Relaxed structures: F-43m ZnS(110) on R-3 Y6WO12(10-11)

4 cells of ZnS(110) on 2 of Y6WO12(10-11), with [1-12] along [1-10-1]; the film is strained by +2.5% and −2.5% in the plane and +0.2% along its normal. The learned potential PET-MAD placed the film on the substrate, for up to three pairs of terminations. DFT then relaxed up to 6 Å on each side of the interface, with the rest of the substrate held and the rest of the film rigid, and the same atoms of each slab alone.

The interface (72 O, 40 S, 6 W, 36 Y and 40 Zn atoms), relaxed in r2SCAN+rVV10:
194
Lattice="6.4185 0 0 -1.9337 12.6905 0 0 0 50.4" pbc="T T F"
O 5.461 5.698 6.511
O 4.495 12.043 6.511
O 3.87 2.606 6.788
O 2.904 8.952 6.788
Y 4.643 0.213 6.889
Y 3.676 6.558 6.889
O 2.247 1.038 7.922
O 2.632 4.826 7.911
O 1.28 7.383 7.922
O 1.666 11.171 7.911
W 2.546 2.84 7.985
W 1.58 9.185 7.985
O 0.691 3.163 8.122
O -0.276 9.508 8.122
Y 0.167 5.488 8.333
Y -0.8 11.834 8.333
O 5.541 0.441 8.773
O 4.575 6.786 8.773
O 3.304 2.874 9.657
O 2.337 9.22 9.657
Y 5.649 2.377 9.759
Y 4.682 8.722 9.759
O 5.543 4.525 10.211
Y 3.497 5.376 10.16
O 4.576 10.87 10.211
Y 2.53 11.722 10.16
O 1.397 6.01 10.427
O 0.43 12.355 10.427
O 4.669 0.988 11.303
O 3.702 7.333 11.303
O 0.583 2.51 11.456
O -0.384 8.855 11.456
Y 2.553 1.578 11.57
Y 1.586 7.923 11.57
Y 0.579 4.65 12.033
Y -0.388 10.995 12.033
O 2.956 4.229 12.145
O 1.989 10.574 12.145
O 1.274 0.291 12.888
O 0.307 6.636 12.888
Y 5.769 1.464 13.097
Y 4.802 7.81 13.097
O 5.376 3.809 13.532
O 4.409 10.154 13.532
O 3.3 2.182 13.792
O 2.334 8.527 13.792
W 3.518 4.095 13.992
W 2.551 10.44 13.992
O 3.735 6.007 14.191
O 2.769 12.352 14.191
O 1.66 4.38 14.451
O 0.693 10.726 14.451
Y 2.234 0.38 14.886
Y 1.267 6.725 14.886
O 0.31 1.553 15.095
O -0.657 7.899 15.095
O 4.08 3.96 15.838
O 3.113 10.306 15.838
Y 0.039 3.539 15.951
Y -0.928 9.884 15.951
Y 5.477 0.178 16.422
Y 4.51 6.523 16.422
O 0.095 5.676 16.543
O -0.872 12.021 16.543
O 3.373 0.828 16.688
O 2.406 7.173 16.688
O 5.596 2.142 17.54
O 4.63 8.487 17.54
O 1.489 3.639 17.685
O 0.522 9.984 17.685
Y 3.493 2.792 17.806
Y 2.526 9.137 17.806
Y 1.546 5.776 18.277
Y 0.579 12.121 18.277
O 3.923 5.354 18.39
O 2.956 11.7 18.39
O 2.241 1.416 19.133
O 1.274 7.761 19.133
Y -0.662 8.956 19.344
Y 0.322 2.556 19.356
O -1.069 11.294 19.649
O -0.089 4.932 19.792
O 4.243 3.32 20.039
O 3.301 9.634 20.028
W 4.462 5.236 20.207
W 3.55 11.564 20.227
O 5.662 0.795 20.507
O 4.671 7.121 20.481
O 2.613 5.512 20.707
O 1.685 11.85 20.685
Y 3.222 1.489 21.137
Y 2.21 7.898 21.137
O 0.292 8.987 21.32
O 1.291 2.68 21.37
O 4.205 11.336 21.995
Y 0.947 4.662 22.132
O 5.041 5.042 22.079
Y 0.197 10.93 22.304
O 2.095 0.43 22.807
Y 0.071 1.295 22.774
O 0.992 6.783 22.778
Y -1.006 7.714 22.771
O 4.303 2.049 23.005
O 3.25 8.362 23.082
O -0.738 9.565 23.756
O 1.695 11.056 23.847
O 0.082 3.324 23.918
Y 4.445 4.076 23.928
O 2.367 4.746 23.902
Y 3.765 10.509 24.05
O 5.816 0.01 24.398
Y 3.693 0.417 24.405
Y 2.386 6.877 24.426
O 4.494 6.273 24.649
Zn 1.193 3.927 25.326
S 2.636 2.468 26.37
S 0.618 5.92 26.478
Zn 4.856 6.637 26.505
S 4.251 8.961 26.583
S 2.119 12.02 26.96
Zn 2.111 0.49 27.322
Zn 2.324 9.834 27.321
S 5.641 2.53 28.418
S 3.61 5.694 28.392
Zn 3.523 3.344 28.457
Zn -1.06 9.627 28.542
Zn 1.393 6.344 28.583
Zn 5.251 0.326 28.684
S 1.063 8.71 28.737
S -1.027 11.976 28.726
S 2.318 2.508 30.37
Zn 0.091 3.235 30.41
Zn 4.471 6.422 30.443
Zn 2.143 0.184 30.528
S 0.226 5.597 30.452
S 4.408 8.785 30.491
Zn 2.271 9.66 30.515
S 2.329 11.983 30.532
Zn 5.378 0.105 32.373
S 5.448 2.449 32.373
Zn 3.291 3.277 32.373
S 3.36 5.622 32.373
Zn 1.202 6.45 32.373
S 1.272 8.795 32.373
Zn -0.886 9.622 32.373
S -0.816 11.967 32.373
Zn 2.169 0.105 34.276
S 2.239 2.449 34.276
Zn 0.081 3.277 34.276
S 0.151 5.622 34.276
Zn 4.412 6.45 34.276
S 4.481 8.795 34.276
Zn 2.324 9.622 34.276
S 2.393 11.967 34.276
Zn 5.378 0.105 36.179
S 5.448 2.449 36.179
Zn 3.291 3.277 36.179
S 3.36 5.622 36.179
Zn 1.202 6.45 36.179
S 1.272 8.795 36.179
Zn -0.886 9.622 36.179
S -0.816 11.967 36.179
Zn 2.169 0.105 38.082
S 2.239 2.449 38.082
Zn 0.081 3.277 38.082
S 0.151 5.622 38.082
Zn 4.412 6.45 38.082
S 4.481 8.795 38.082
Zn 2.324 9.622 38.082
S 2.393 11.967 38.082
Zn 5.387 0.112 39.955
S 5.462 2.458 40.003
Zn 3.299 3.285 39.955
S 3.374 5.63 40.003
Zn 1.211 6.458 39.955
S 1.286 8.803 40.003
Zn -0.877 9.63 39.955
S -0.802 11.976 40.003
S 2.242 2.443 41.863
S 0.154 5.616 41.863
S 4.485 8.788 41.863
S 2.397 11.961 41.863
Zn 2.171 0.093 41.965
Zn 0.083 3.266 41.965
Zn 4.413 6.438 41.965
Zn 2.325 9.611 41.965
Zn 5.677 0.343 43.343
Zn 3.589 3.515 43.343
Zn 1.501 6.688 43.343
Zn -0.587 9.861 43.343
S 5.516 2.51 43.907
S 3.428 5.682 43.907
S 1.34 8.855 43.907
S -0.748 12.028 43.907

The strained slab of F-43m ZnS(110) alone (40 S and 40 Zn atoms), relaxed in r2SCAN+rVV10:
80
Lattice="6.4185 0 0 -1.9337 12.6905 0 0 0 30.72" pbc="T T F"
S 2.309 2.515 6.679
S 0.22 5.686 6.678
S 4.549 8.859 6.679
S 2.462 12.032 6.68
Zn 2.47 0.348 7.244
Zn 0.384 3.52 7.244
Zn 4.713 6.693 7.243
Zn 2.624 9.866 7.244
Zn 5.381 0.098 8.623
Zn 3.294 3.271 8.623
Zn 1.205 6.443 8.622
Zn -0.883 9.616 8.623
S 5.454 2.448 8.728
S 3.365 5.622 8.726
S 1.276 8.793 8.727
S -0.812 11.966 8.727
Zn 2.179 0.118 10.633
S 2.255 2.464 10.587
Zn 0.092 3.291 10.633
S 0.168 5.637 10.587
Zn 4.423 6.463 10.633
S 4.497 8.809 10.588
Zn 2.334 9.636 10.633
S 2.409 11.982 10.588
Zn 5.378 0.107 12.508
S 5.448 2.452 12.508
Zn 3.291 3.28 12.508
S 3.36 5.625 12.508
Zn 1.202 6.452 12.508
S 1.272 8.797 12.508
Zn -0.886 9.625 12.508
S -0.816 11.97 12.508
Zn 2.169 0.107 14.411
S 2.239 2.452 14.411
Zn 0.081 3.28 14.411
S 0.151 5.625 14.411
Zn 4.412 6.452 14.411
S 4.481 8.797 14.411
Zn 2.324 9.625 14.411
S 2.393 11.97 14.411
Zn 5.378 0.107 16.314
S 5.448 2.452 16.314
Zn 3.291 3.28 16.314
S 3.36 5.625 16.314
Zn 1.202 6.452 16.314
S 1.272 8.797 16.314
Zn -0.886 9.625 16.314
S -0.816 11.97 16.314
Zn 2.169 0.107 18.217
S 2.239 2.452 18.217
Zn 0.081 3.28 18.217
S 0.151 5.625 18.217
Zn 4.412 6.452 18.217
S 4.481 8.797 18.217
Zn 2.324 9.625 18.217
S 2.393 11.97 18.217
Zn 5.387 0.115 20.09
S 5.462 2.46 20.138
Zn 3.299 3.288 20.09
S 3.374 5.633 20.138
Zn 1.211 6.46 20.09
S 1.286 8.806 20.138
Zn -0.877 9.633 20.09
S -0.802 11.978 20.138
S 2.242 2.446 21.998
S 0.154 5.618 21.998
S 4.485 8.791 21.998
S 2.397 11.964 21.998
Zn 2.171 0.096 22.1
Zn 0.083 3.268 22.1
Zn 4.413 6.441 22.1
Zn 2.325 9.614 22.1
Zn 5.677 0.345 23.478
Zn 3.589 3.518 23.478
Zn 1.501 6.691 23.478
Zn -0.587 9.863 23.478
S 5.516 2.512 24.042
S 3.428 5.685 24.042
S 1.34 8.858 24.042
S -0.748 12.03 24.042

The interface (72 O, 40 S, 6 W, 36 Y and 40 Zn atoms), relaxed in r2SCAN+rVV10:
194
Lattice="6.4185 0 0 -1.9337 12.6905 0 0 0 50.4" pbc="T T F"
O 4.346 0.908 6.767
O 3.379 7.253 6.767
O 0.567 2.704 6.883
O -0.4 9.049 6.883
Y 2.611 1.9 7.153
Y 1.644 8.245 7.153
O 3.005 4.144 7.631
O 2.038 10.489 7.631
Y 0.796 4.567 7.8
Y -0.17 10.912 7.8
O 1.367 0.31 8.078
O 0.4 6.656 8.078
Y 5.761 1.414 8.224
Y 4.794 7.759 8.224
O 5.439 3.817 8.994
O 4.472 10.162 8.994
O 3.285 2.219 9.315
O 2.318 8.564 9.315
W 3.622 4.142 9.42
W 2.655 10.488 9.42
O 3.789 6.002 9.597
O 2.822 12.347 9.597
O 1.663 4.468 9.867
O 0.696 10.813 9.867
Y 2.201 0.444 10.3
Y 1.234 6.79 10.3
O 0.281 1.538 10.392
O -0.686 7.883 10.392
Y 0.053 3.515 11.33
O 4.097 3.985 11.278
Y -0.914 9.86 11.33
O 3.13 10.331 11.278
Y 5.477 0.178 11.808
Y 4.51 6.523 11.808
O 0.095 5.676 11.929
O -0.872 12.021 11.929
O 3.373 0.828 12.075
O 2.406 7.173 12.075
O 5.596 2.142 12.926
O 4.63 8.487 12.926
O 1.489 3.639 13.072
O 0.522 9.984 13.072
Y 3.493 2.792 13.193
Y 2.526 9.137 13.193
Y 1.546 5.776 13.664
Y 0.579 12.121 13.664
O 3.923 5.354 13.776
O 2.956 11.7 13.776
O 2.241 1.416 14.519
O 1.274 7.761 14.519
Y 0.317 2.59 14.728
Y -0.649 8.935 14.728
O -0.076 4.934 15.163
O -1.043 11.28 15.163
O 4.267 3.307 15.423
O 3.3 9.653 15.423
W 4.485 5.22 15.623
W 3.518 11.565 15.623
O 5.669 0.787 15.822
O 4.702 7.132 15.822
O 2.627 5.505 16.082
O 1.66 11.851 16.082
Y 3.2 1.505 16.517
Y 2.234 7.85 16.517
O 1.277 2.679 16.726
O 0.31 9.024 16.726
O 5.047 5.086 17.469
O 4.08 11.431 17.469
Y 1.006 4.664 17.582
Y 0.039 11.01 17.582
Y 0.025 1.303 18.053
Y -0.942 7.648 18.053
O 2.029 0.456 18.174
O 1.062 6.801 18.174
O 4.34 1.953 18.319
O 3.373 8.298 18.319
O 0.145 3.267 19.171
O -0.822 9.612 19.171
O 2.455 4.759 19.333
O 1.496 11.096 19.303
Y 4.453 3.896 19.438
Y 3.501 10.266 19.448
Y 3.489 0.548 19.918
Y 2.488 6.922 19.908
O 5.872 0.167 19.988
O 4.848 6.445 19.981
O 3.235 2.534 20.835
O 2.281 8.899 20.849
Y 0.324 10.046 20.938
Y 1.316 3.653 20.975
O 0.874 6.012 21.405
O -0.052 12.316 21.409
O 4.261 10.781 21.596
O 5.166 4.456 21.693
W 5.357 6.327 21.824
O -0.796 8.252 21.905
W 4.444 12.665 21.87
O 0.142 1.943 22
O 4.547 0.135 22.26
O 3.536 6.68 22.337
Y 4.286 2.586 22.863
Y 3.199 9.109 22.909
O 2.154 3.866 23.128
O 1.208 10.046 23.059
O 0.568 0.004 23.639
Y 1.778 5.906 23.565
O -0.434 6.346 23.611
Y 0.825 12.108 23.614
O 2.933 1.411 23.933
Y -0.112 8.576 24.058
O 4.715 9.973 24.205
Y 1.043 2.299 24.258
O 1.952 7.857 24.595
O 5.402 2.488 24.753
Zn 4.512 10.432 26.086
S 2.601 11.724 26.095
Zn 4.757 1.424 26.211
S 0.868 5.209 26.266
Zn 1.265 7.499 26.507
S 2.589 2.103 26.633
S -1.033 8.274 26.584
Zn 2.716 4.253 27.083
Zn 1.773 10.954 28.145
S -0.471 11.535 28.091
S 5.891 2.083 28.241
Zn -0.24 4.374 28.242
S 2.071 8.555 28.329
Zn 1.57 1.128 28.425
S 4.084 5.33 28.436
Zn 4.194 7.668 28.418
Zn 0.891 7.65 30.145
Zn -1.322 10.849 30.142
S 2.895 11.636 30.127
Zn 4.927 1.282 30.197
S 2.76 2.088 30.209
S 0.767 5.294 30.154
Zn 2.896 4.411 30.255
S -1.248 8.504 30.299
Zn 1.767 1.293 32.094
S 6.028 2.12 32.094
Zn -0.321 4.465 32.094
S 3.94 5.293 32.094
Zn 4.009 7.638 32.094
S 1.852 8.466 32.094
Zn 1.921 10.811 32.094
S -0.236 11.638 32.094
Zn 4.976 1.293 33.997
S 2.818 2.12 33.997
Zn 2.888 4.465 33.997
S 0.73 5.293 33.997
Zn 0.8 7.638 33.997
S 5.061 8.466 33.997
Zn -1.288 10.811 33.997
S 2.973 11.638 33.997
Zn 1.767 1.293 35.9
S 6.028 2.12 35.9
Zn -0.321 4.465 35.9
S 3.94 5.293 35.9
Zn 4.009 7.638 35.9
S 1.852 8.466 35.9
Zn 1.921 10.811 35.9
S -0.236 11.638 35.9
Zn 4.976 1.293 37.803
S 2.818 2.12 37.803
Zn 2.888 4.465 37.803
S 0.73 5.293 37.803
Zn 0.8 7.638 37.803
S 5.061 8.466 37.803
Zn -1.288 10.811 37.803
S 2.973 11.638 37.803
Zn 1.759 1.285 39.676
S 6.014 2.112 39.724
Zn -0.329 4.457 39.676
S 3.926 5.285 39.724
Zn 4.001 7.63 39.676
S 1.838 8.457 39.724
Zn 1.913 10.803 39.676
S -0.251 11.63 39.724
S 2.815 2.127 41.584
S 0.727 5.299 41.584
S 5.058 8.472 41.584
S 2.97 11.645 41.584
Zn 4.975 1.304 41.686
Zn 2.887 4.477 41.686
Zn 0.799 7.649 41.686
Zn -1.289 10.822 41.686
Zn 1.468 1.054 43.064
Zn -0.62 4.227 43.064
Zn 3.711 7.4 43.064
Zn 1.623 10.572 43.064
S 5.96 2.06 43.628
S 3.872 5.233 43.628
S 1.784 8.405 43.628
S -0.304 11.578 43.628

The interface (72 O, 40 S, 6 W, 36 Y and 40 Zn atoms), relaxed in r2SCAN+rVV10:
194
Lattice="6.4185 0 0 -1.9337 12.6905 0 0 0 50.4" pbc="T T F"
O 3.315 2.957 6.784
O 2.348 9.302 6.784
Y 5.414 2.535 6.909
Y 4.447 8.88 6.909
O 5.459 4.581 7.361
Y 3.364 5.119 7.409
O 4.492 10.927 7.361
Y 2.397 11.464 7.409
O 1.437 6.046 7.495
O 0.47 12.392 7.495
O 4.743 0.945 8.237
O 3.776 7.29 8.237
Y 2.533 1.624 8.49
O 0.517 2.553 8.484
Y 1.567 7.969 8.49
O -0.449 8.898 8.484
Y 0.474 4.734 9.016
Y -0.493 11.079 9.016
O 2.845 4.269 9.304
O 1.878 10.614 9.304
O 1.267 0.323 9.973
O 0.3 6.669 9.973
Y 5.773 1.453 10.177
Y 4.806 7.798 10.177
O 5.351 3.812 10.603
O 4.385 10.157 10.603
O 3.323 2.181 10.844
O 2.356 8.526 10.844
W 3.497 4.072 11.115
W 2.53 10.417 11.115
O 3.741 6.007 11.283
O 2.774 12.352 11.283
O 1.683 4.374 11.637
O 0.716 10.72 11.637
Y 2.234 0.38 11.977
Y 1.267 6.725 11.977
O 0.31 1.553 12.186
O -0.657 7.899 12.186
O 4.08 3.96 12.929
O 3.113 10.306 12.929
Y 0.039 3.539 13.042
Y -0.928 9.884 13.042
Y 5.477 0.178 13.513
Y 4.51 6.523 13.513
O 0.095 5.676 13.634
O -0.872 12.021 13.634
O 3.373 0.828 13.779
O 2.406 7.173 13.779
O 5.596 2.142 14.631
O 4.63 8.487 14.631
O 1.489 3.639 14.776
O 0.522 9.984 14.776
Y 3.493 2.792 14.897
Y 2.526 9.137 14.897
Y 1.546 5.776 15.368
Y 0.579 12.121 15.368
O 3.923 5.354 15.481
O 2.956 11.7 15.481
O 2.241 1.416 16.224
O 1.274 7.761 16.224
Y 0.317 2.59 16.433
Y -0.649 8.935 16.433
O -0.076 4.934 16.868
O -1.043 11.28 16.868
O 4.267 3.307 17.128
O 3.3 9.653 17.128
W 4.485 5.22 17.327
W 3.518 11.565 17.327
O 5.669 0.787 17.527
O 4.702 7.132 17.527
O 2.627 5.505 17.787
O 1.66 11.851 17.787
Y 3.2 1.505 18.222
Y 2.234 7.85 18.222
O 1.277 2.679 18.431
O 0.31 9.024 18.431
O 5.047 5.086 19.174
O 4.08 11.431 19.174
Y 1.006 4.664 19.286
Y 0.039 11.01 19.286
Y 0.011 1.355 19.72
O 1.997 0.449 19.849
Y -0.955 7.742 19.759
O 1.009 6.818 19.854
O 4.312 1.965 20.038
O 3.345 8.332 20.013
O 0.16 3.281 20.897
O -0.756 9.651 20.914
O 2.434 4.8 21.029
Y 4.442 3.924 21.155
Y 3.561 10.263 21.182
O 1.503 11.102 21.157
O 5.786 0.022 21.521
Y 2.39 6.94 21.532
Y 3.371 0.578 21.612
O 4.714 6.453 21.683
O 3.197 2.617 22.494
O 2.531 8.824 22.612
Y 1.233 3.692 22.848
Y 0.534 10.196 23.007
O 0.956 6.006 23.117
O -0.245 12.59 23.081
W 6.24 0.104 23.29
O 5.257 4.486 23.339
W -0.836 6.401 23.311
O -0.532 8.23 23.316
O -0.092 1.928 23.442
O 4.376 10.839 23.398
O 4.412 0.25 23.748
Y 4.042 2.461 24.45
Y 3.63 9.054 24.475
O 4.445 6.702 24.707
O 1.866 10.111 24.821
O 1.99 3.141 24.886
S 6.24 0.694 26.174
Zn 0.69 2.948 26.262
S 1.826 7.013 26.267
S -0.686 10.039 26.373
Zn 3.906 6.05 26.529
Zn 1.467 9.313 26.536
S 4.715 3.902 26.599
Zn -0.299 12.207 26.795
Zn 3.217 12.493 28.123
S 3.005 0.668 28.186
Zn 0.937 6.219 28.231
Zn 3.342 3.07 28.252
S 1.181 3.866 28.322
S 5.145 6.976 28.303
S 2.855 10.182 28.255
Zn 4.981 9.268 28.416
S 6.171 0.642 30.086
Zn -0.04 2.988 30.105
Zn 4.135 6.143 30.202
S 1.981 7.012 30.177
Zn 1.972 9.346 30.225
S -0.184 10.197 30.154
Zn -0.008 12.541 30.161
S 4.22 3.809 30.251
S 2.971 0.655 32.07
Zn 3.041 3 32.07
S 0.883 3.828 32.07
Zn 0.953 6.173 32.07
S 5.213 7.001 32.07
Zn -1.135 9.346 32.07
S 3.125 10.173 32.07
Zn 3.195 12.518 32.07
S 6.18 0.655 33.972
Zn -0.168 3 33.973
S 4.092 3.828 33.972
Zn 4.162 6.173 33.973
S 2.004 7.001 33.972
Zn 2.074 9.346 33.973
S -0.084 10.173 33.972
Zn -0.014 12.518 33.973
S 2.971 0.655 35.876
Zn 3.041 3 35.876
S 0.883 3.828 35.876
Zn 0.953 6.173 35.876
S 5.213 7.001 35.876
Zn -1.135 9.346 35.876
S 3.125 10.173 35.876
Zn 3.195 12.518 35.876
S 6.18 0.655 37.779
Zn -0.168 3 37.779
S 4.092 3.828 37.779
Zn 4.162 6.173 37.779
S 2.004 7.001 37.779
Zn 2.074 9.346 37.779
S -0.084 10.173 37.779
Zn -0.014 12.518 37.779
S 2.957 0.647 39.699
Zn 3.033 2.993 39.652
S 0.869 3.82 39.699
Zn 0.945 6.165 39.652
S 5.199 6.992 39.699
Zn -1.143 9.338 39.652
S 3.111 10.165 39.699
Zn 3.187 12.51 39.652
S 6.177 0.662 41.56
S 4.089 3.834 41.56
S 2.001 7.007 41.56
S -0.087 10.18 41.56
Zn -0.17 3.012 41.662
Zn 4.161 6.184 41.662
Zn 2.073 9.357 41.662
Zn -0.015 12.53 41.662
Zn 2.742 2.762 43.04
Zn 0.654 5.935 43.04
Zn 4.985 9.107 43.04
Zn 2.897 12.28 43.04
S 2.903 0.595 43.604
S 0.815 3.768 43.604
S 5.146 6.94 43.604
S 3.058 10.113 43.604
